Relaxed structures: P-4m2 CdZnTe2(100) [zincblende (110)] on F-43m ZnSe(110)

3 cells of CdZnTe2(100) on 4 of ZnSe(110), with [011] along [1-10]; the film is strained by +4.0% and +2.1% in the plane and −1.9% along its normal. The learned potential PET-MAD placed the film on the substrate, for up to three pairs of terminations. DFT then relaxed up to 6 Å on each side of the interface, with the rest of the substrate held and the rest of the film rigid, and the same atoms of each slab alone.

The strained slab of P-4m2 CdZnTe2(100) [zincblende (110)] alone (15 Cd, 30 Te and 15 Zn atoms), relaxed in r2SCAN+rVV10:
60
Lattice="7.9828 0 0 0 11.2894 0 0 0 33.6" pbc="T T F"
Te 6.053 2.508 6.899
Te 0.731 6.271 6.9
Te 3.392 10.033 6.899
Cd 0.524 3.594 7.598
Cd 3.185 7.356 7.598
Cd 5.846 11.12 7.597
Zn 4.917 3.312 9.117
Zn 7.577 7.074 9.117
Zn 2.256 10.837 9.116
Te 2.407 2.262 9.159
Te 5.066 6.027 9.159
Te 7.728 9.789 9.159
Te 6.178 2.414 11.319
Te 0.856 6.176 11.319
Te 3.518 9.94 11.319
Cd 0.916 3.311 11.359
Cd 3.576 7.074 11.359
Cd 6.237 10.837 11.359
Te 2.421 2.25 13.498
Zn 4.934 3.297 13.497
Te 5.082 6.013 13.498
Zn 7.595 7.06 13.497
Te 7.743 9.776 13.498
Zn 2.273 10.823 13.497
Te 6.194 2.398 15.668
Cd 0.927 3.298 15.671
Te 0.872 6.162 15.668
Cd 3.588 7.061 15.671
Te 3.533 9.925 15.668
Cd 6.249 10.824 15.671
Te 2.421 2.25 17.842
Zn 4.934 3.297 17.841
Te 5.082 6.013 17.842
Zn 7.595 7.06 17.841
Te 7.743 9.776 17.842
Zn 2.273 10.823 17.841
Te 6.194 2.398 20.012
Cd 0.927 3.298 20.015
Te 0.872 6.162 20.012
Cd 3.588 7.061 20.015
Te 3.533 9.925 20.012
Cd 6.249 10.824 20.015
Te 2.421 2.25 22.186
Zn 4.934 3.297 22.186
Te 5.082 6.013 22.186
Zn 7.595 7.06 22.186
Te 7.743 9.776 22.186
Zn 2.273 10.823 22.186
Te 6.237 2.379 24.318
Te 0.915 6.142 24.318
Te 3.576 9.905 24.318
Cd 0.972 3.279 24.436
Cd 3.633 7.042 24.436
Cd 6.293 10.805 24.436
Zn 4.566 3.561 25.956
Zn 7.227 7.324 25.956
Zn 1.905 11.088 25.956
Te 2.35 2.308 26.701
Te 5.011 6.071 26.701
Te 7.672 9.834 26.701

The interface (15 Cd, 40 Se, 30 Te and 55 Zn atoms), relaxed in r2SCAN+rVV10:
140
Lattice="7.9828 0 0 0 11.2894 0 0 0 53.76" pbc="T T F"
Se 3.988 4.357 6.879
Se 7.98 4.357 6.879
Se 3.988 10.001 6.879
Se 7.98 10.001 6.879
Zn 1.991 3.236 7.511
Zn 5.983 3.236 7.511
Zn 1.991 8.88 7.511
Zn 5.983 8.88 7.511
Zn 0.001 5.633 8.947
Zn 3.992 5.633 8.947
Zn 0.001 11.277 8.947
Zn 3.992 11.277 8.947
Se 1.995 1.408 9.049
Se 5.987 1.408 9.049
Se 1.995 7.052 9.049
Se 5.987 7.052 9.049
Zn 1.997 2.833 11.047
Zn 5.989 2.833 11.047
Se 0.001 4.252 11.004
Se 3.992 4.252 11.004
Zn 1.997 8.478 11.047
Zn 5.989 8.478 11.047
Se 0.001 9.897 11.004
Se 3.992 9.897 11.004
Zn 0 0 13.017
Zn 3.991 0 13.017
Se 1.996 1.411 13.017
Se 5.987 1.411 13.017
Zn 0 5.645 13.017
Zn 3.991 5.645 13.017
Se 1.996 7.056 13.017
Se 5.987 7.056 13.017
Zn 1.996 2.822 15.013
Zn 5.987 2.822 15.013
Se 0 4.234 15.013
Se 3.991 4.234 15.013
Zn 1.996 8.467 15.013
Zn 5.987 8.467 15.013
Se 0 9.878 15.013
Se 3.991 9.878 15.013
Zn 0 0 17.008
Zn 3.991 0 17.008
Se 1.996 1.411 17.008
Se 5.987 1.411 17.008
Zn 0 5.645 17.008
Zn 3.991 5.645 17.008
Se 1.996 7.056 17.008
Se 5.987 7.056 17.008
Zn 1.996 2.822 19.004
Zn 5.987 2.822 19.004
Se 0 4.234 19.004
Se 3.991 4.234 19.004
Zn 1.996 8.467 19.004
Zn 5.987 8.467 19.004
Se 0 9.878 19.004
Se 3.991 9.878 19.004
Zn 3.985 0.089 20.948
Se 6.033 1.431 21.035
Se 1.972 1.476 21.02
Zn 4.014 5.628 20.994
Se 1.984 6.976 20.963
Se 5.972 7.063 20.979
Zn 0.03 11.282 20.979
Zn 7.933 5.602 21.051
Zn 2.11 8.381 22.928
Se 0.06 9.736 22.902
Se 3.931 9.93 22.893
Zn 1.882 2.938 23.012
Se 4.022 4.145 22.95
Zn 5.898 8.489 22.957
Zn 6.039 2.794 23.11
Se 7.908 4.399 23.194
Zn 0.129 0.242 24.434
Zn 3.59 0.075 24.808
Zn 4.352 5.625 24.781
Se 5.911 1.042 24.895
Zn 0.015 6.227 25.02
Se 2.328 7.019 24.967
Se 1.839 1.712 25.058
Se 5.906 7.376 25.054
Te 5.136 3.749 27.158
Zn 5.386 1.069 27.327
Zn 2.6 7.914 27.293
Te 3.207 10.514 27.309
Te 0.183 6.836 27.748
Zn 7.468 4.401 28.047
Cd 1.476 0.408 29.225
Te 6.666 11.123 29.323
Te 1.248 3.258 29.543
Cd 3.836 4.433 29.544
Te 3.888 7.226 29.516
Cd 6.483 8.271 29.468
Zn 5.36 0.613 31.565
Te 5.447 3.323 31.594
Zn 7.952 4.385 31.633
Te 0.102 7.127 31.605
Zn 2.603 8.171 31.637
Te 2.834 10.864 31.585
Cd 1.314 0.626 33.771
Te 1.258 3.49 33.769
Cd 3.975 4.389 33.771
Te 3.919 7.253 33.769
Cd 6.636 8.153 33.771
Te 6.58 11.016 33.769
Zn 5.32 0.626 35.942
Te 5.468 3.342 35.942
Zn 7.981 4.389 35.942
Te 0.146 7.105 35.942
Zn 2.659 8.152 35.942
Te 2.807 10.868 35.942
Cd 1.314 0.626 38.115
Te 1.258 3.49 38.113
Cd 3.975 4.389 38.115
Te 3.919 7.253 38.113
Cd 6.636 8.153 38.115
Te 6.58 11.016 38.113
Zn 5.32 0.626 40.286
Te 5.468 3.342 40.287
Zn 7.981 4.389 40.286
Te 0.146 7.105 40.287
Zn 2.659 8.152 40.286
Te 2.807 10.868 40.287
Cd 1.314 0.626 42.46
Te 1.258 3.49 42.457
Cd 3.975 4.389 42.46
Te 3.919 7.253 42.457
Cd 6.636 8.153 42.46
Te 6.58 11.016 42.457
Te 5.472 3.338 44.645
Te 0.15 7.101 44.645
Te 2.811 10.864 44.645
Zn 5.327 0.62 44.666
Zn 0.005 4.383 44.666
Zn 2.666 8.146 44.666
Cd 0.927 0.905 46.206
Cd 3.588 4.669 46.206
Cd 6.249 8.432 46.206
Te 1.127 3.588 46.896
Te 3.788 7.351 46.896
Te 6.448 11.114 46.896

The strained slab of P-4m2 CdZnTe2(100) [zincblende (110)] alone (15 Cd, 30 Te and 15 Zn atoms), relaxed in r2SCAN+rVV10:
60
Lattice="7.9828 0 0 0 11.2894 0 0 0 33.6" pbc="T T F"
Te 5.382 3.4 6.893
Te 0.058 7.162 6.893
Te 2.721 10.925 6.897
Zn 7.59 4.658 7.649
Zn 4.928 0.895 7.651
Zn 2.267 8.421 7.65
Cd 1.318 0.621 9.142
Cd 3.98 4.384 9.14
Cd 6.641 8.147 9.141
Te 1.268 3.479 9.296
Te 3.93 7.243 9.296
Te 6.589 11.006 9.296
Zn 5.294 0.63 11.447
Te 5.442 3.347 11.385
Zn 7.956 4.393 11.447
Te 0.121 7.11 11.386
Zn 2.634 8.156 11.447
Te 2.782 10.872 11.386
Cd 1.313 0.618 13.582
Te 1.258 3.482 13.58
Cd 3.974 4.381 13.582
Te 3.919 7.245 13.58
Cd 6.635 8.144 13.582
Te 6.58 11.008 13.58
Zn 5.32 0.617 15.753
Te 5.468 3.333 15.754
Zn 7.981 4.38 15.753
Te 0.146 7.096 15.754
Zn 2.659 8.143 15.753
Te 2.807 10.86 15.754
Cd 1.313 0.618 17.927
Te 1.258 3.482 17.924
Cd 3.974 4.381 17.927
Te 3.919 7.245 17.924
Cd 6.635 8.144 17.927
Te 6.58 11.008 17.924
Zn 5.32 0.617 20.097
Te 5.468 3.333 20.098
Zn 7.981 4.38 20.097
Te 0.146 7.096 20.098
Zn 2.659 8.143 20.097
Te 2.807 10.86 20.098
Cd 1.313 0.618 22.271
Te 1.258 3.482 22.268
Cd 3.974 4.381 22.271
Te 3.919 7.245 22.268
Cd 6.635 8.144 22.271
Te 6.58 11.008 22.268
Zn 5.327 0.611 24.478
Te 5.471 3.33 24.456
Zn 0.005 4.375 24.478
Te 0.149 7.093 24.456
Zn 2.666 8.138 24.478
Te 2.81 10.856 24.456
Cd 0.926 0.897 26.017
Cd 3.587 4.66 26.017
Cd 6.248 8.424 26.017
Te 1.126 3.58 26.707
Te 3.787 7.343 26.707
Te 6.448 11.106 26.707
